Relaxed structures from a DFT study of the reaction NH3(g) → NH2* + H* (dissociative adsorption) at two neighbouring rebonded atoms at a step's foot (bare Si and bare Si) on clean Si(001)-2×1 with rebonded SB steps

They can include metastable forms and reference structures, such as a clean host or a free molecule. Learned potentials proposed many of the starting structures, and made any amorphous part.

A slab (H67NSi204), relaxed in r2SCAN+rVV10 with the first 128 atoms held:
272
Lattice="15.3748 0 0 0 30.7495 0 0 0 22.5" pbc="T T F"
H 1.922 0.789 6
H 5.766 0.789 6
H 9.609 0.789 6
H 13.453 0.789 6
H 1.922 3.055 6
H 5.766 3.055 6
H 9.609 3.055 6
H 13.453 3.055 6
H 1.922 4.633 6
H 5.766 4.633 6
H 9.609 4.633 6
H 13.453 4.633 6
H 1.922 6.899 6
H 5.766 6.899 6
H 9.609 6.899 6
H 13.453 6.899 6
H 1.922 8.476 6
H 5.766 8.476 6
H 9.609 8.476 6
H 13.453 8.476 6
H 1.922 10.742 6
H 5.766 10.742 6
H 9.609 10.742 6
H 13.453 10.742 6
H 1.922 12.32 6
H 5.766 12.32 6
H 9.609 12.32 6
H 13.453 12.32 6
H 1.922 14.586 6
H 5.766 14.586 6
H 9.609 14.586 6
H 13.453 14.586 6
H 1.922 16.164 6
H 5.766 16.164 6
H 9.609 16.164 6
H 13.453 16.164 6
H 1.922 18.43 6
H 5.766 18.43 6
H 9.609 18.43 6
H 13.453 18.43 6
H 1.922 20.007 6
H 5.766 20.007 6
H 9.609 20.007 6
H 13.453 20.007 6
H 1.922 22.273 6
H 5.766 22.273 6
H 9.609 22.273 6
H 13.453 22.273 6
H 1.922 23.851 6
H 5.766 23.851 6
H 9.609 23.851 6
H 13.453 23.851 6
H 1.922 26.117 6
H 5.766 26.117 6
H 9.609 26.117 6
H 13.453 26.117 6
H 1.922 27.695 6
H 5.766 27.695 6
H 9.609 27.695 6
H 13.453 27.695 6
H 1.922 29.961 6
H 5.766 29.961 6
H 9.609 29.961 6
H 13.453 29.961 6
Si 1.922 1.922 6.968
Si 5.766 1.922 6.968
Si 9.609 1.922 6.968
Si 13.453 1.922 6.968
Si 1.922 5.766 6.968
Si 5.766 5.766 6.968
Si 9.609 5.766 6.968
Si 13.453 5.766 6.968
Si 1.922 9.609 6.968
Si 5.766 9.609 6.968
Si 9.609 9.609 6.968
Si 13.453 9.609 6.968
Si 1.922 13.453 6.968
Si 5.766 13.453 6.968
Si 9.609 13.453 6.968
Si 13.453 13.453 6.968
Si 1.922 17.297 6.968
Si 5.766 17.297 6.968
Si 9.609 17.297 6.968
Si 13.453 17.297 6.968
Si 1.922 21.14 6.968
Si 5.766 21.14 6.968
Si 9.609 21.14 6.968
Si 13.453 21.14 6.968
Si 1.922 24.984 6.968
Si 5.766 24.984 6.968
Si 9.609 24.984 6.968
Si 13.453 24.984 6.968
Si 1.922 28.828 6.968
Si 5.766 28.828 6.968
Si 9.609 28.828 6.968
Si 13.453 28.828 6.968
Si 0 1.922 8.327
Si 3.844 1.922 8.327
Si 7.687 1.922 8.327
Si 11.531 1.922 8.327
Si 0 5.766 8.327
Si 3.844 5.766 8.327
Si 7.687 5.766 8.327
Si 11.531 5.766 8.327
Si 0 9.609 8.327
Si 3.844 9.609 8.327
Si 7.687 9.609 8.327
Si 11.531 9.609 8.327
Si 0 13.453 8.327
Si 3.844 13.453 8.327
Si 7.687 13.453 8.327
Si 11.531 13.453 8.327
Si 0 17.297 8.327
Si 3.844 17.297 8.327
Si 7.687 17.297 8.327
Si 11.531 17.297 8.327
Si 0 21.14 8.327
Si 3.844 21.14 8.327
Si 7.687 21.14 8.327
Si 11.531 21.14 8.327
Si 0 24.984 8.327
Si 3.844 24.984 8.327
Si 7.687 24.984 8.327
Si 11.531 24.984 8.327
Si 0 28.828 8.327
Si 3.844 28.828 8.327
Si 7.687 28.828 8.327
Si 11.531 28.828 8.327
Si 0.001 3.834 9.616
Si 7.688 3.834 9.616
Si 3.844 3.854 9.615
Si 11.531 3.854 9.613
Si 3.828 11.528 9.63
Si 7.629 11.519 9.609
Si 11.522 11.531 9.609
Si 15.329 11.517 9.615
Si 0.014 26.907 9.618
Si 3.891 26.922 9.619
Si 7.702 26.907 9.618
Si 11.579 26.922 9.618
Si 3.885 15.371 9.67
Si 7.686 15.375 9.677
Si 11.571 15.372 9.669
Si 15.37 15.374 9.678
Si 3.874 19.219 9.713
Si 7.656 19.215 9.714
Si 11.56 19.219 9.712
Si 15.341 19.216 9.714
Si 3.851 23.059 9.676
Si 7.652 23.063 9.67
Si 11.537 23.059 9.676
Si 15.34 23.063 9.671
Si 0.002 7.703 9.794
Si 3.847 7.718 9.79
Si 7.688 7.701 9.791
Si 11.534 7.714 9.781
Si 3.841 30.737 9.793
Si 7.687 30.725 9.785
Si 11.529 30.737 9.793
Si 15.372 30.725 9.785
Si 9.566 11.487 10.845
Si 1.923 3.847 10.94
Si 5.766 3.845 10.939
Si 9.611 3.846 10.938
Si 13.451 3.846 10.937
Si 1.882 11.495 10.9
Si 1.955 26.945 10.889
Si 9.643 26.944 10.888
Si 5.73 11.56 10.983
Si 13.424 11.558 10.951
Si 1.949 15.355 10.964
Si 9.636 15.35 10.966
Si 1.919 19.215 11.01
Si 9.608 19.212 11.011
Si 1.902 23.075 10.967
Si 9.588 23.075 10.967
Si 5.804 26.866 10.97
Si 13.491 26.866 10.97
Si 5.787 15.399 11.08
Si 13.47 15.395 11.082
Si 5.749 23.023 11.079
Si 13.436 23.023 11.08
Si 1.928 7.746 11.233
Si 9.616 7.746 11.218
Si 5.768 7.76 11.236
Si 13.449 7.765 11.228
Si 5.764 19.21 11.187
Si 13.447 19.211 11.186
Si 1.913 30.702 11.229
Si 5.769 30.687 11.227
Si 9.602 30.704 11.23
Si 13.454 30.689 11.229
Si 1.913 13.393 12.221
Si 9.609 13.366 12.184
Si 1.932 25.046 12.203
Si 9.616 25.046 12.204
Si 1.939 17.266 12.311
Si 9.629 17.263 12.318
Si 1.912 21.163 12.318
Si 9.597 21.16 12.316
Si 9.715 5.688 12.447
Si 13.352 5.694 12.444
Si 5.795 13.443 12.368
Si 13.46 13.428 12.353
Si 5.738 24.983 12.356
Si 13.423 24.983 12.357
Si 1.815 2.011 12.457
Si 5.868 2.003 12.454
Si 9.506 2.015 12.461
Si 13.551 2.008 12.458
Si 2.03 5.684 12.457
Si 5.664 5.689 12.453
Si 9.516 9.828 12.475
Si 13.548 9.841 12.535
Si 2.005 28.645 12.539
Si 9.692 28.644 12.538
Si 1.823 9.798 12.563
Si 5.894 9.814 12.587
Si 5.756 17.241 12.561
Si 13.438 17.243 12.558
Si 5.781 21.176 12.558
Si 13.465 21.176 12.559
Si 5.662 28.625 12.553
Si 13.349 28.625 12.553
Si 3.844 2.904 13.191
Si 11.53 2.913 13.207
Si 0 4.791 13.185
Si 7.689 4.789 13.185
Si 7.685 27.733 13.342
Si 15.372 27.735 13.343
Si 3.849 10.694 13.358
Si 11.511 10.614 13.504
Si 0.021 12.927 13.616
Si 7.739 12.915 13.605
Si 3.805 13.14 13.584
Si 11.473 13.112 13.576
Si 0.04 25.279 13.568
Si 7.727 25.281 13.571
Si 3.805 25.496 13.614
Si 11.49 25.496 13.616
Si 3.74 17.024 13.838
Si 11.429 17.025 13.846
Si 7.792 17.141 13.793
Si 0.1 17.162 13.784
Si 0.11 21.339 13.837
Si 3.752 21.28 13.796
Si 11.435 21.282 13.794
Si 7.797 21.353 13.839
Si 7.684 2.562 13.901
Si 15.37 2.565 13.9
Si 3.849 5.133 13.901
Si 11.535 5.157 13.902
Si 0.002 10.431 14.024
Si 7.758 10.425 14.025
Si 3.817 27.993 13.991
Si 11.503 27.992 13.989
Si 8.658 14.937 14.414
Si 0.93 14.95 14.409
Si 2.897 23.471 14.406
Si 10.575 23.474 14.406
Si 2.989 19.161 14.57
Si 10.709 19.165 14.606
Si 8.478 19.233 14.698
Si 0.763 19.231 14.763
Si 0.669 23.414 15.003
Si 8.349 23.423 15.025
Si 3.163 14.982 15.05
Si 10.88 14.972 15.06
H 11.494 8.887 15.311
N 11.362 9.899 15.313
H 10.42 10.083 15.669
H 12.044 10.302 15.952

A slab (H67NSi204), relaxed in r2SCAN+rVV10 with the first 128 atoms held:
272
Lattice="15.3748 0 0 0 30.7495 0 0 0 22.5" pbc="T T F"
H 1.922 0.789 6
H 5.766 0.789 6
H 9.609 0.789 6
H 13.453 0.789 6
H 1.922 3.055 6
H 5.766 3.055 6
H 9.609 3.055 6
H 13.453 3.055 6
H 1.922 4.633 6
H 5.766 4.633 6
H 9.609 4.633 6
H 13.453 4.633 6
H 1.922 6.899 6
H 5.766 6.899 6
H 9.609 6.899 6
H 13.453 6.899 6
H 1.922 8.476 6
H 5.766 8.476 6
H 9.609 8.476 6
H 13.453 8.476 6
H 1.922 10.742 6
H 5.766 10.742 6
H 9.609 10.742 6
H 13.453 10.742 6
H 1.922 12.32 6
H 5.766 12.32 6
H 9.609 12.32 6
H 13.453 12.32 6
H 1.922 14.586 6
H 5.766 14.586 6
H 9.609 14.586 6
H 13.453 14.586 6
H 1.922 16.164 6
H 5.766 16.164 6
H 9.609 16.164 6
H 13.453 16.164 6
H 1.922 18.43 6
H 5.766 18.43 6
H 9.609 18.43 6
H 13.453 18.43 6
H 1.922 20.007 6
H 5.766 20.007 6
H 9.609 20.007 6
H 13.453 20.007 6
H 1.922 22.273 6
H 5.766 22.273 6
H 9.609 22.273 6
H 13.453 22.273 6
H 1.922 23.851 6
H 5.766 23.851 6
H 9.609 23.851 6
H 13.453 23.851 6
H 1.922 26.117 6
H 5.766 26.117 6
H 9.609 26.117 6
H 13.453 26.117 6
H 1.922 27.695 6
H 5.766 27.695 6
H 9.609 27.695 6
H 13.453 27.695 6
H 1.922 29.961 6
H 5.766 29.961 6
H 9.609 29.961 6
H 13.453 29.961 6
Si 1.922 1.922 6.968
Si 5.766 1.922 6.968
Si 9.609 1.922 6.968
Si 13.453 1.922 6.968
Si 1.922 5.766 6.968
Si 5.766 5.766 6.968
Si 9.609 5.766 6.968
Si 13.453 5.766 6.968
Si 1.922 9.609 6.968
Si 5.766 9.609 6.968
Si 9.609 9.609 6.968
Si 13.453 9.609 6.968
Si 1.922 13.453 6.968
Si 5.766 13.453 6.968
Si 9.609 13.453 6.968
Si 13.453 13.453 6.968
Si 1.922 17.297 6.968
Si 5.766 17.297 6.968
Si 9.609 17.297 6.968
Si 13.453 17.297 6.968
Si 1.922 21.14 6.968
Si 5.766 21.14 6.968
Si 9.609 21.14 6.968
Si 13.453 21.14 6.968
Si 1.922 24.984 6.968
Si 5.766 24.984 6.968
Si 9.609 24.984 6.968
Si 13.453 24.984 6.968
Si 1.922 28.828 6.968
Si 5.766 28.828 6.968
Si 9.609 28.828 6.968
Si 13.453 28.828 6.968
Si 0 1.922 8.327
Si 3.844 1.922 8.327
Si 7.687 1.922 8.327
Si 11.531 1.922 8.327
Si 0 5.766 8.327
Si 3.844 5.766 8.327
Si 7.687 5.766 8.327
Si 11.531 5.766 8.327
Si 0 9.609 8.327
Si 3.844 9.609 8.327
Si 7.687 9.609 8.327
Si 11.531 9.609 8.327
Si 0 13.453 8.327
Si 3.844 13.453 8.327
Si 7.687 13.453 8.327
Si 11.531 13.453 8.327
Si 0 17.297 8.327
Si 3.844 17.297 8.327
Si 7.687 17.297 8.327
Si 11.531 17.297 8.327
Si 0 21.14 8.327
Si 3.844 21.14 8.327
Si 7.687 21.14 8.327
Si 11.531 21.14 8.327
Si 0 24.984 8.327
Si 3.844 24.984 8.327
Si 7.687 24.984 8.327
Si 11.531 24.984 8.327
Si 0 28.828 8.327
Si 3.844 28.828 8.327
Si 7.687 28.828 8.327
Si 11.531 28.828 8.327
Si -0.001 3.834 9.616
Si 7.686 3.834 9.616
Si 3.841 3.854 9.614
Si 11.53 3.854 9.614
Si 0.013 11.527 9.63
Si 3.886 11.517 9.614
Si 7.693 11.53 9.61
Si 11.585 11.518 9.609
Si 0.013 26.908 9.618
Si 3.89 26.923 9.619
Si 7.699 26.907 9.618
Si 11.578 26.923 9.619
Si 3.855 15.374 9.675
Si 7.653 15.373 9.672
Si 11.541 15.375 9.673
Si 15.34 15.372 9.671
Si 3.874 19.218 9.717
Si 7.655 19.218 9.711
Si 11.559 19.217 9.716
Si 15.341 19.218 9.709
Si 3.853 23.06 9.675
Si 7.653 23.062 9.673
Si 11.539 23.06 9.674
Si 15.341 23.063 9.671
Si 3.841 7.712 9.785
Si 7.684 7.705 9.795
Si 11.528 7.71 9.782
Si 15.372 7.709 9.802
Si 3.84 30.736 9.793
Si 7.685 30.724 9.783
Si 11.528 30.736 9.792
Si 15.372 30.724 9.783
Si 9.648 11.479 10.846
Si 1.921 3.845 10.94
Si 5.763 3.845 10.938
Si 9.609 3.844 10.939
Si 13.451 3.845 10.939
Si 1.959 11.487 10.899
Si 1.954 26.945 10.886
Si 9.641 26.945 10.886
Si 5.79 11.559 10.95
Si 13.484 11.556 10.981
Si 9.594 15.349 10.963
Si 1.906 15.351 10.963
Si 1.914 19.217 11.009
Si 9.602 19.212 11.013
Si 1.906 23.078 10.965
Si 9.593 23.078 10.966
Si 5.802 26.865 10.971
Si 13.49 26.869 10.97
Si 5.75 15.4 11.082
Si 13.436 15.401 11.079
Si 5.748 23.024 11.082
Si 13.435 23.026 11.078
Si 1.926 7.744 11.236
Si 9.611 7.745 11.224
Si 5.758 7.764 11.232
Si 13.439 7.757 11.237
Si 5.768 19.214 11.188
Si 13.454 19.214 11.183
Si 1.911 30.701 11.228
Si 5.767 30.685 11.226
Si 9.598 30.7 11.227
Si 13.455 30.687 11.226
Si 1.925 13.386 12.215
Si 9.61 13.363 12.177
Si 1.924 25.049 12.203
Si 9.615 25.049 12.204
Si 5.747 13.433 12.349
Si 1.896 17.263 12.307
Si 9.585 17.258 12.316
Si 1.899 21.167 12.314
Si 9.589 21.165 12.314
Si 13.415 13.442 12.361
Si 5.732 24.983 12.36
Si 13.42 24.985 12.355
Si 1.812 2.01 12.456
Si 5.862 2.002 12.452
Si 9.503 2.008 12.455
Si 13.553 2.002 12.453
Si 2.028 5.681 12.457
Si 5.654 5.692 12.45
Si 9.717 5.684 12.452
Si 13.343 5.687 12.455
Si 5.664 9.845 12.538
Si 9.703 9.827 12.486
Si 1.998 28.644 12.538
Si 9.688 28.643 12.538
Si 2.023 9.796 12.565
Si 13.32 9.811 12.586
Si 5.775 17.247 12.561
Si 13.46 17.247 12.554
Si 5.773 21.177 12.563
Si 13.461 21.178 12.554
Si 5.66 28.625 12.554
Si 13.348 28.628 12.554
Si 3.84 2.902 13.194
Si 11.529 2.901 13.194
Si 7.684 4.792 13.176
Si 15.371 4.788 13.187
Si 7.681 27.732 13.346
Si 15.367 27.733 13.348
Si 15.367 10.689 13.361
Si 7.702 10.63 13.502
Si 3.816 12.914 13.615
Si 11.478 12.903 13.601
Si 0.029 13.146 13.575
Si 7.741 13.13 13.563
Si 0.034 25.277 13.57
Si 7.724 25.277 13.571
Si 3.798 25.503 13.615
Si 11.49 25.506 13.614
Si 0.102 17.094 13.831
Si 3.737 17.116 13.791
Si 7.793 17.083 13.845
Si 11.43 17.107 13.795
Si 0.101 21.331 13.834
Si 3.739 21.308 13.802
Si 7.794 21.326 13.839
Si 11.433 21.305 13.796
Si 7.681 2.567 13.888
Si 15.368 2.559 13.9
Si 3.844 5.132 13.905
Si 11.53 5.131 13.905
Si 3.84 10.429 14.03
Si 11.461 10.421 14.033
Si 3.812 27.994 13.986
Si 11.501 27.998 13.99
Si 2.874 14.926 14.393
Si 10.555 14.921 14.401
Si 2.865 23.49 14.404
Si 10.572 23.489 14.406
Si 2.893 19.21 14.535
Si 10.61 19.206 14.542
Si 0.672 19.212 14.81
Si 8.387 19.206 14.796
Si 0.65 15.012 15.02
Si 8.34 14.998 15.032
Si 0.643 23.413 15.02
Si 8.348 23.411 15.012
N 7.825 9.984 15.34
H 7.729 8.971 15.381
H 8.743 10.22 15.722
H 7.103 10.388 15.934

A slab (H67NSi204), relaxed in r2SCAN+rVV10 with the first 128 atoms held:
272
Lattice="15.3748 0 0 0 30.7495 0 0 0 22.5" pbc="T T F"
H 1.922 0.789 6
H 5.766 0.789 6
H 9.609 0.789 6
H 13.453 0.789 6
H 1.922 3.055 6
H 5.766 3.055 6
H 9.609 3.055 6
H 13.453 3.055 6
H 1.922 4.633 6
H 5.766 4.633 6
H 9.609 4.633 6
H 13.453 4.633 6
H 1.922 6.899 6
H 5.766 6.899 6
H 9.609 6.899 6
H 13.453 6.899 6
H 1.922 8.476 6
H 5.766 8.476 6
H 9.609 8.476 6
H 13.453 8.476 6
H 1.922 10.742 6
H 5.766 10.742 6
H 9.609 10.742 6
H 13.453 10.742 6
H 1.922 12.32 6
H 5.766 12.32 6
H 9.609 12.32 6
H 13.453 12.32 6
H 1.922 14.586 6
H 5.766 14.586 6
H 9.609 14.586 6
H 13.453 14.586 6
H 1.922 16.164 6
H 5.766 16.164 6
H 9.609 16.164 6
H 13.453 16.164 6
H 1.922 18.43 6
H 5.766 18.43 6
H 9.609 18.43 6
H 13.453 18.43 6
H 1.922 20.007 6
H 5.766 20.007 6
H 9.609 20.007 6
H 13.453 20.007 6
H 1.922 22.273 6
H 5.766 22.273 6
H 9.609 22.273 6
H 13.453 22.273 6
H 1.922 23.851 6
H 5.766 23.851 6
H 9.609 23.851 6
H 13.453 23.851 6
H 1.922 26.117 6
H 5.766 26.117 6
H 9.609 26.117 6
H 13.453 26.117 6
H 1.922 27.695 6
H 5.766 27.695 6
H 9.609 27.695 6
H 13.453 27.695 6
H 1.922 29.961 6
H 5.766 29.961 6
H 9.609 29.961 6
H 13.453 29.961 6
Si 1.922 1.922 6.968
Si 5.766 1.922 6.968
Si 9.609 1.922 6.968
Si 13.453 1.922 6.968
Si 1.922 5.766 6.968
Si 5.766 5.766 6.968
Si 9.609 5.766 6.968
Si 13.453 5.766 6.968
Si 1.922 9.609 6.968
Si 5.766 9.609 6.968
Si 9.609 9.609 6.968
Si 13.453 9.609 6.968
Si 1.922 13.453 6.968
Si 5.766 13.453 6.968
Si 9.609 13.453 6.968
Si 13.453 13.453 6.968
Si 1.922 17.297 6.968
Si 5.766 17.297 6.968
Si 9.609 17.297 6.968
Si 13.453 17.297 6.968
Si 1.922 21.14 6.968
Si 5.766 21.14 6.968
Si 9.609 21.14 6.968
Si 13.453 21.14 6.968
Si 1.922 24.984 6.968
Si 5.766 24.984 6.968
Si 9.609 24.984 6.968
Si 13.453 24.984 6.968
Si 1.922 28.828 6.968
Si 5.766 28.828 6.968
Si 9.609 28.828 6.968
Si 13.453 28.828 6.968
Si 0 1.922 8.327
Si 3.844 1.922 8.327
Si 7.687 1.922 8.327
Si 11.531 1.922 8.327
Si 0 5.766 8.327
Si 3.844 5.766 8.327
Si 7.687 5.766 8.327
Si 11.531 5.766 8.327
Si 0 9.609 8.327
Si 3.844 9.609 8.327
Si 7.687 9.609 8.327
Si 11.531 9.609 8.327
Si 0 13.453 8.327
Si 3.844 13.453 8.327
Si 7.687 13.453 8.327
Si 11.531 13.453 8.327
Si 0 17.297 8.327
Si 3.844 17.297 8.327
Si 7.687 17.297 8.327
Si 11.531 17.297 8.327
Si 0 21.14 8.327
Si 3.844 21.14 8.327
Si 7.687 21.14 8.327
Si 11.531 21.14 8.327
Si 0 24.984 8.327
Si 3.844 24.984 8.327
Si 7.687 24.984 8.327
Si 11.531 24.984 8.327
Si 0 28.828 8.327
Si 3.844 28.828 8.327
Si 7.687 28.828 8.327
Si 11.531 28.828 8.327
Si -0.001 3.834 9.617
Si 7.686 3.834 9.615
Si 3.842 3.854 9.614
Si 11.53 3.854 9.614
Si 0.011 11.528 9.631
Si 3.883 11.517 9.612
Si 7.694 11.53 9.609
Si 11.582 11.518 9.611
Si 0.012 26.907 9.618
Si 3.89 26.923 9.618
Si 7.7 26.908 9.618
Si 11.577 26.922 9.618
Si 3.854 15.374 9.674
Si 7.654 15.373 9.67
Si 11.541 15.375 9.675
Si 15.34 15.373 9.674
Si 3.874 19.218 9.716
Si 7.655 19.218 9.709
Si 11.56 19.218 9.717
Si 15.341 19.217 9.712
Si 3.852 23.06 9.673
Si 7.654 23.063 9.671
Si 11.54 23.06 9.675
Si 15.34 23.062 9.673
Si 3.841 7.711 9.783
Si 7.685 7.705 9.794
Si 11.528 7.71 9.782
Si 15.372 7.709 9.802
Si 3.84 30.736 9.793
Si 7.685 30.724 9.783
Si 11.527 30.736 9.793
Si 15.372 30.724 9.784
Si 1.922 3.846 10.94
Si 5.764 3.845 10.938
Si 9.608 3.844 10.938
Si 13.45 3.845 10.94
Si 1.958 11.487 10.899
Si 9.646 11.477 10.851
Si 5.788 11.56 10.943
Si 1.953 26.945 10.886
Si 9.641 26.944 10.886
Si 13.483 11.56 10.983
Si 9.594 15.348 10.963
Si 1.907 15.352 10.964
Si 1.916 19.216 11.011
Si 9.602 19.213 11.012
Si 1.906 23.078 10.965
Si 9.594 23.077 10.965
Si 5.802 26.867 10.969
Si 13.489 26.864 10.971
Si 5.75 15.398 11.077
Si 13.435 15.403 11.084
Si 5.748 23.026 11.078
Si 13.435 23.023 11.083
Si 1.927 7.744 11.235
Si 9.611 7.746 11.226
Si 5.758 7.763 11.228
Si 13.439 7.759 11.236
Si 5.768 19.214 11.183
Si 13.453 19.213 11.189
Si 1.911 30.701 11.228
Si 5.767 30.686 11.226
Si 9.598 30.7 11.228
Si 13.455 30.686 11.227
Si 1.928 13.386 12.215
Si 9.606 13.363 12.178
Si 1.927 25.049 12.203
Si 9.612 25.048 12.202
Si 5.747 13.431 12.343
Si 1.902 17.262 12.312
Si 9.584 17.258 12.314
Si 1.903 21.167 12.314
Si 9.587 21.165 12.313
Si 5.655 5.692 12.449
Si 13.414 13.445 12.366
Si 5.734 24.984 12.356
Si 13.42 24.983 12.36
Si 1.814 2.011 12.457
Si 5.864 2.002 12.453
Si 9.501 2.009 12.456
Si 13.552 2.002 12.454
Si 2.029 5.682 12.457
Si 9.717 5.684 12.452
Si 13.342 5.689 12.455
Si 5.665 9.845 12.527
Si 9.704 9.826 12.495
Si 1.999 28.643 12.538
Si 9.686 28.642 12.538
Si 2.028 9.795 12.566
Si 13.323 9.813 12.585
Si 5.777 17.246 12.551
Si 13.458 17.248 12.564
Si 5.775 21.179 12.553
Si 13.46 21.177 12.563
Si 5.661 28.625 12.553
Si 13.347 28.624 12.553
Si 3.841 2.903 13.194
Si 11.528 2.901 13.194
Si 7.684 4.79 13.175
Si 15.371 4.794 13.186
Si 7.68 27.73 13.348
Si 15.368 27.732 13.348
Si 15.37 10.689 13.359
Si 7.698 10.628 13.499
Si 3.819 12.911 13.612
Si 11.472 12.909 13.605
Si 0.031 13.147 13.577
Si 7.736 13.129 13.562
Si 0.037 25.276 13.571
Si 7.723 25.276 13.571
Si 3.802 25.505 13.613
Si 11.486 25.501 13.615
Si 0.107 17.095 13.837
Si 3.749 17.111 13.79
Si 7.787 17.085 13.837
Si 11.422 17.108 13.803
Si 0.107 21.328 13.838
Si 3.747 21.307 13.795
Si 7.789 21.331 13.834
Si 11.426 21.305 13.803
Si 7.681 2.567 13.893
Si 15.369 2.566 13.896
Si 3.845 5.134 13.905
Si 11.529 5.132 13.905
Si 3.847 10.426 14.029
Si 11.466 10.427 14.034
Si 3.813 27.996 13.987
Si 11.499 27.993 13.986
Si 2.887 14.924 14.396
Si 10.535 14.923 14.403
Si 2.881 23.488 14.405
Si 10.552 23.488 14.404
Si 2.923 19.208 14.539
Si 10.581 19.207 14.536
Si 0.701 19.211 14.804
Si 8.359 19.209 14.802
Si 0.661 15.012 15.019
Si 8.317 15.002 15.036
Si 0.658 23.411 15.016
Si 8.33 23.412 15.025
N 7.756 9.97 15.337
H 7.797 8.953 15.361
H 8.588 10.319 15.814
H 6.928 10.26 15.856
